Relaxed structures from a DFT study of the reaction O-SiMe3* + OH → O-SiMe2(OH)* + Me (ligand's substitution by a radical; following O-H* + SiMe3(NMe2) → O-SiMe3* + HNMe2; the grafted Si is bonded to one O of the surface) on α-cristobalite SiO2(101) with 4.9 single silanols per nm²

They can include metastable forms and reference structures, such as a clean host or a free molecule. Learned potentials proposed many of the starting structures, and made any amorphous part.

A slab (C2H22O65Si33), relaxed in r2SCAN+rVV10 with the first 40 atoms held:
122
Lattice="12.8567 0 0 -2.0524 12.6918 0 0 0 27.5" pbc="T T F"
H 7.08 2.814 6
H 3.353 5.987 6
H -0.375 9.16 6
H 8.755 12.333 6
H 1.73 0.184 6.474
H 10.859 3.357 6.474
H 7.132 6.53 6.474
H 3.405 9.703 6.474
O 5.86 1.102 7.332
O 2.133 4.275 7.332
O 11.262 7.448 7.332
O 7.535 10.621 7.332
Si 6.589 2.542 7.355
Si 2.862 5.715 7.355
Si -0.866 8.888 7.355
Si 8.264 12.061 7.355
Si 2.254 0.294 7.843
O 9.266 0.518 7.774
Si 11.383 3.467 7.843
O 5.539 3.691 7.774
Si 7.656 6.64 7.843
O 1.812 6.864 7.774
Si 3.929 9.813 7.843
O 10.942 10.037 7.774
O 0 2.816 7.898
O 9.129 5.989 7.898
O 5.402 9.162 7.898
O 1.675 12.335 7.898
Si 5.232 0.017 8.345
O 2.383 1.84 8.29
Si 1.505 3.19 8.345
O 11.512 5.013 8.29
Si 10.634 6.363 8.345
O 7.785 8.186 8.29
Si 6.907 9.536 8.345
O 4.058 11.358 8.29
O 7.806 2.577 8.414
O 4.078 5.75 8.414
O 0.351 8.923 8.414
O 9.48 12.096 8.414
Si 10.772 11.237 8.847
Si 9.109 1.721 8.852
O 10.409 2.678 8.864
Si 5.378 4.893 8.854
O 6.681 5.848 8.863
Si 1.65 8.065 8.856
O 2.953 9.021 8.864
O -0.774 12.183 8.868
O 5.24 0.627 9.841
O 1.543 3.824 9.827
O 10.678 7.01 9.819
O 6.929 10.179 9.825
O 10.485 10.659 10.325
O 8.949 1.153 10.356
O 5.196 4.329 10.358
O 1.465 7.495 10.358
O 0.166 2.095 11.236
O 9.241 5.306 11.197
O 5.498 8.497 11.236
Si 4.615 0.39 11.311
Si 0.902 3.539 11.275
Si 10.014 6.728 11.254
Si 6.288 9.911 11.275
O 1.785 11.663 11.328
O -0.151 4.715 11.623
O 8.976 7.912 11.603
O 3.612 1.601 11.67
O 5.273 11.107 11.655
Si 11.051 10.8 11.831
Si 9.452 1.359 11.883
Si 5.69 4.529 11.889
Si 1.938 7.676 11.898
O -0.338 10.138 11.874
O 10.923 0.747 12.128
O 7.168 3.919 12.109
O 3.422 7.086 12.125
O 9.554 2.921 12.278
O 5.804 6.093 12.283
O 2.027 9.23 12.33
O -1.643 12.349 12.262
O 5.811 0.424 12.403
Si 12.483 1.065 12.374
O 2.057 3.581 12.403
Si 8.712 4.295 12.355
O 11.173 6.733 12.382
Si 4.965 7.467 12.375
O 7.459 9.918 12.389
Si 1.14 10.581 12.351
Si -0.372 5.859 12.749
O 8.404 0.575 12.829
Si 3.385 2.742 12.804
O 4.659 3.741 12.848
O 0.905 6.847 12.831
Si 8.763 9.033 12.752
O 10.052 10.01 12.833
Si 5.087 12.27 12.763
O -0.126 1.74 13.837
O 8.926 5.019 13.803
O 5.168 8.176 13.834
O 1.074 11.212 13.816
H 0.793 1.741 14.145
O 3.044 2.098 14.246
H 9.822 4.96 14.163
O -0.73 5.163 14.178
H 6.067 8.138 14.188
O 8.415 8.305 14.166
O 4.845 11.622 14.242
H 8.708 7.391 14.267
H 4.974 10.672 14.333
H -0.349 4.296 14.353
H 3.666 1.475 14.676
H 3.37 12.566 15.163
H 3.08 9.563 15.339
Si 1.467 11.441 15.39
O 4.519 0.067 15.457
H 1.589 0.161 15.953
C 2.294 9.907 16.016
H 1.566 9.095 16.093
H -0.842 11.144 16.172
C -0.066 11.9 16.309
H 2.733 10.056 17.004
H 0.128 11.999 17.378

A slab (C2H22O65Si33), relaxed in r2SCAN+rVV10 with the first 40 atoms held:
122
Lattice="12.8567 0 0 -2.0524 12.6918 0 0 0 27.5" pbc="T T F"
H 7.08 2.814 6
H 3.353 5.987 6
H -0.375 9.16 6
H 8.755 12.333 6
H 1.73 0.184 6.474
H 10.859 3.357 6.474
H 7.132 6.53 6.474
H 3.405 9.703 6.474
O 5.86 1.102 7.332
O 2.133 4.275 7.332
O 11.262 7.448 7.332
O 7.535 10.621 7.332
Si 6.589 2.542 7.355
Si 2.862 5.715 7.355
Si -0.866 8.888 7.355
Si 8.264 12.061 7.355
Si 2.254 0.294 7.843
O 9.266 0.518 7.774
Si 11.383 3.467 7.843
O 5.539 3.691 7.774
Si 7.656 6.64 7.843
O 1.812 6.864 7.774
Si 3.929 9.813 7.843
O 10.942 10.037 7.774
O 0 2.816 7.898
O 9.129 5.989 7.898
O 5.402 9.162 7.898
O 1.675 12.335 7.898
Si 5.232 0.017 8.345
O 2.383 1.84 8.29
Si 1.505 3.19 8.345
O 11.512 5.013 8.29
Si 10.634 6.363 8.345
O 7.785 8.186 8.29
Si 6.907 9.536 8.345
O 4.058 11.358 8.29
O 7.806 2.577 8.414
O 4.078 5.75 8.414
O 0.351 8.923 8.414
O 9.48 12.096 8.414
Si 9.11 1.721 8.849
Si 1.647 8.064 8.847
O 10.409 2.679 8.861
Si 5.378 4.893 8.853
O 6.679 5.85 8.864
O 2.953 9.016 8.868
Si 10.776 11.237 8.851
O -0.773 12.187 8.866
O 5.26 0.618 9.846
O 1.545 3.834 9.821
O 10.682 7.017 9.815
O 6.896 10.161 9.837
O 8.951 1.15 10.346
O 1.417 7.469 10.331
O 10.539 10.665 10.342
O 5.197 4.32 10.354
O 0.175 2.093 11.219
O 9.217 5.341 11.189
Si 4.642 0.371 11.316
Si 0.901 3.539 11.264
Si 10.013 6.749 11.251
O 5.491 8.528 11.335
Si 6.285 9.944 11.317
O 1.796 11.648 11.31
O -0.16 4.704 11.618
O 8.997 7.947 11.601
O 3.619 1.579 11.654
O 5.295 11.153 11.708
Si 9.458 1.383 11.868
Si 5.701 4.518 11.881
Si 1.927 7.627 11.853
Si 11.079 10.82 11.859
O 3.404 7.002 12.02
O -0.308 10.165 11.972
O 10.925 0.753 12.105
O 7.178 3.91 12.1
O 9.594 2.955 12.224
Si 8.721 4.305 12.338
O 5.806 6.083 12.273
O 2.055 9.179 12.285
O -1.627 12.372 12.282
O 5.793 0.396 12.446
Si 12.478 1.079 12.365
O 2.067 3.585 12.384
O 11.175 6.731 12.378
Si 4.918 7.426 12.372
O 7.485 9.941 12.399
Si 1.209 10.56 12.353
Si -0.382 5.845 12.745
O 8.399 0.658 12.826
Si 3.39 2.736 12.763
O 4.667 3.724 12.839
O 0.907 6.825 12.823
Si 8.783 9.055 12.766
O 10.071 10.034 12.848
Si 5.114 12.306 12.85
O -0.15 1.782 13.82
O 8.928 5.012 13.795
O 1.332 11.157 13.847
O 4.924 8.026 13.892
H 0.755 1.743 14.161
O 3.023 2.083 14.211
H 9.821 4.953 14.162
O -0.73 5.148 14.175
O 8.47 8.319 14.179
H -0.391 4.258 14.322
H 8.703 7.387 14.251
H 5.779 8.257 14.275
O 5.071 11.746 14.347
H 3.605 1.4 14.555
H 4.423 11.078 14.651
H 3.554 9.13 14.76
H 0.629 8.318 14.96
O 3.293 9.937 15.23
Si 1.739 10.489 15.305
C 0.553 9.125 15.693
H -0.478 9.49 15.675
H 2.59 12.575 16.264
C 1.78 11.883 16.515
H 0.837 12.433 16.522
H 0.745 8.698 16.679
H 1.967 11.528 17.529

A slab (C2H22O65Si33), relaxed in r2SCAN+rVV10 with the first 40 atoms held:
122
Lattice="12.8567 0 0 -2.0524 12.6918 0 0 0 27.5" pbc="T T F"
H 7.08 2.814 6
H 3.353 5.987 6
H -0.375 9.16 6
H 8.755 12.333 6
H 1.73 0.184 6.474
H 10.859 3.357 6.474
H 7.132 6.53 6.474
H 3.405 9.703 6.474
O 5.86 1.102 7.332
O 2.133 4.275 7.332
O 11.262 7.448 7.332
O 7.535 10.621 7.332
Si 6.589 2.542 7.355
Si 2.862 5.715 7.355
Si -0.866 8.888 7.355
Si 8.264 12.061 7.355
Si 2.254 0.294 7.843
O 9.266 0.518 7.774
Si 11.383 3.467 7.843
O 5.539 3.691 7.774
Si 7.656 6.64 7.843
O 1.812 6.864 7.774
Si 3.929 9.813 7.843
O 10.942 10.037 7.774
O 0 2.816 7.898
O 9.129 5.989 7.898
O 5.402 9.162 7.898
O 1.675 12.335 7.898
Si 5.232 0.017 8.345
O 2.383 1.84 8.29
Si 1.505 3.19 8.345
O 11.512 5.013 8.29
Si 10.634 6.363 8.345
O 7.785 8.186 8.29
Si 6.907 9.536 8.345
O 4.058 11.358 8.29
O 7.806 2.577 8.414
O 4.078 5.75 8.414
O 0.351 8.923 8.414
O 9.48 12.096 8.414
Si 10.774 11.238 8.847
Si 9.109 1.721 8.851
O 10.409 2.678 8.863
Si 5.378 4.891 8.852
O 6.679 5.848 8.864
Si 1.649 8.064 8.853
O 2.952 9.019 8.865
O -0.773 12.186 8.868
O 5.256 0.649 9.83
O 1.546 3.825 9.827
O 10.682 7.013 9.818
O 6.901 10.161 9.837
O 5.193 4.304 10.346
O 10.511 10.663 10.331
O 8.954 1.153 10.355
O 1.446 7.488 10.35
O 0.162 2.1 11.234
O 9.232 5.32 11.19
Si 4.626 0.388 11.289
Si 0.904 3.539 11.273
Si 10.016 6.736 11.253
O 5.505 8.518 11.331
Si 6.295 9.932 11.317
O 1.818 11.645 11.262
O 3.588 1.573 11.648
O -0.144 4.717 11.625
O 8.99 7.926 11.605
O 5.308 11.143 11.712
Si 11.073 10.812 11.838
Si 9.454 1.37 11.881
Si 5.696 4.508 11.872
Si 1.943 7.655 11.882
O -0.309 10.163 11.904
O 10.923 0.747 12.13
O 7.175 3.899 12.092
O 3.416 7.036 12.078
O 9.579 2.938 12.256
Si 8.714 4.296 12.339
O 5.804 6.07 12.252
O 2.048 9.212 12.309
Si 1.195 10.58 12.308
O -1.631 12.362 12.269
O 5.795 0.437 12.401
Si 12.48 1.071 12.372
O 2.061 3.571 12.404
O 11.174 6.729 12.382
Si 4.946 7.433 12.403
O 7.498 9.937 12.398
Si -0.369 5.86 12.75
O 8.401 0.622 12.839
Si 3.388 2.721 12.776
O 4.668 3.706 12.832
O 0.905 6.852 12.834
Si 8.792 9.043 12.763
O 10.086 10.016 12.841
Si 5.081 12.308 12.817
O -0.127 1.749 13.837
O 8.913 5.015 13.794
O 1.221 11.269 13.761
O 5.036 8.015 13.912
H 0.795 1.757 14.132
O 3.046 2.063 14.224
H 9.81 4.972 14.152
O -0.718 5.159 14.18
H 8.668 7.367 14.23
H 5.898 8.296 14.238
O 8.492 8.314 14.184
H -0.369 4.273 14.325
O 4.866 11.673 14.286
H 3.639 1.392 14.597
H 4.128 12.042 14.795
H 3.3 9.576 15.271
Si 1.461 11.205 15.366
H 1.762 8.791 15.624
O 2.43 12.567 15.589
C 2.371 9.673 15.838
H -0.656 12.343 15.895
H -0.812 10.594 16.04
C -0.149 11.44 16.241
H 4.633 0.152 16.496
H 2.614 9.652 16.903
H -0.028 11.51 17.325

A slab (C2H22O65Si33), relaxed in r2SCAN+rVV10 with the first 40 atoms held:
122
Lattice="12.8567 0 0 -2.0524 12.6918 0 0 0 27.5" pbc="T T F"
H 7.08 2.814 6
H 3.353 5.987 6
H -0.375 9.16 6
H 8.755 12.333 6
H 1.73 0.184 6.474
H 10.859 3.357 6.474
H 7.132 6.53 6.474
H 3.405 9.703 6.474
O 5.86 1.102 7.332
O 2.133 4.275 7.332
O 11.262 7.448 7.332
O 7.535 10.621 7.332
Si 6.589 2.542 7.355
Si 2.862 5.715 7.355
Si -0.866 8.888 7.355
Si 8.264 12.061 7.355
Si 2.254 0.294 7.843
O 9.266 0.518 7.774
Si 11.383 3.467 7.843
O 5.539 3.691 7.774
Si 7.656 6.64 7.843
O 1.812 6.864 7.774
Si 3.929 9.813 7.843
O 10.942 10.037 7.774
O 0 2.816 7.898
O 9.129 5.989 7.898
O 5.402 9.162 7.898
O 1.675 12.335 7.898
Si 5.232 0.017 8.345
O 2.383 1.84 8.29
Si 1.505 3.19 8.345
O 11.512 5.013 8.29
Si 10.634 6.363 8.345
O 7.785 8.186 8.29
Si 6.907 9.536 8.345
O 4.058 11.358 8.29
O 7.806 2.577 8.414
O 4.078 5.75 8.414
O 0.351 8.923 8.414
O 9.48 12.096 8.414
Si 9.103 1.717 8.849
Si 5.382 4.897 8.845
Si 10.774 11.238 8.846
O 10.409 2.669 8.866
O 6.682 5.851 8.863
Si 1.648 8.064 8.853
O 2.952 9.02 8.865
O -0.773 12.188 8.868
O 5.24 0.632 9.844
O 1.564 3.792 9.843
O 10.659 7.001 9.827
O 6.96 10.178 9.82
O 8.885 1.129 10.335
O 5.212 4.328 10.344
O 1.45 7.482 10.347
O 10.52 10.67 10.332
O 5.528 8.508 11.24
Si 4.671 0.361 11.33
O 0.186 2.088 11.286
Si 0.948 3.514 11.306
O 9.333 5.274 11.275
Si 10.061 6.719 11.297
Si 6.343 9.907 11.28
O 1.864 11.623 11.337
O 5.33 11.103 11.65
O 3.639 1.537 11.746
O -0.09 4.694 11.658
O 9.015 7.881 11.69
Si 9.454 1.291 11.84
Si 5.762 4.541 11.85
Si 11.106 10.795 11.831
O 10.923 0.625 11.947
Si 1.992 7.628 11.867
O -0.276 10.143 11.857
O 7.218 3.877 12.045
O 3.477 7.016 12.003
O 9.601 2.846 12.247
Si 12.439 1.018 12.335
O 5.882 6.096 12.263
Si 5 7.445 12.344
O 2.094 9.18 12.313
Si 1.212 10.532 12.339
O -1.614 12.341 12.303
O 5.869 0.407 12.414
O 2.112 3.524 12.434
Si 8.762 4.223 12.371
O 11.266 6.745 12.376
O 7.518 9.894 12.384
Si 3.48 2.747 12.803
O 4.713 3.783 12.813
Si -0.307 5.852 12.771
O 0.994 6.811 12.842
Si 8.83 9.043 12.81
O 10.129 10.005 12.84
Si 5.127 12.22 12.8
O 8.458 0.521 12.85
O 12.55 1.745 13.794
O 5.211 8.044 13.839
O 1.16 11.144 13.821
O 8.865 4.84 13.865
H 4.966 8.959 14.024
H 9.741 5.057 14.206
O -0.656 5.165 14.205
O 4.899 11.464 14.21
O 3.417 2.122 14.318
H -0.336 4.266 14.336
O 8.665 8.45 14.303
H 6.547 2.253 14.432
H 7.838 7.999 14.498
H 12.335 1.218 14.567
H 4.211 11.844 14.793
H 4.541 0.655 15.032
H 3.825 2.698 14.976
C 6.473 2.667 15.427
Si 1.454 11.42 15.402
O 2.694 12.516 15.5
H 1.728 0.355 15.617
H 6.608 3.73 15.559
H -0.946 11.416 15.978
C -0.115 12.105 16.135
H 6.419 2.011 16.282
H -0.015 12.302 17.202
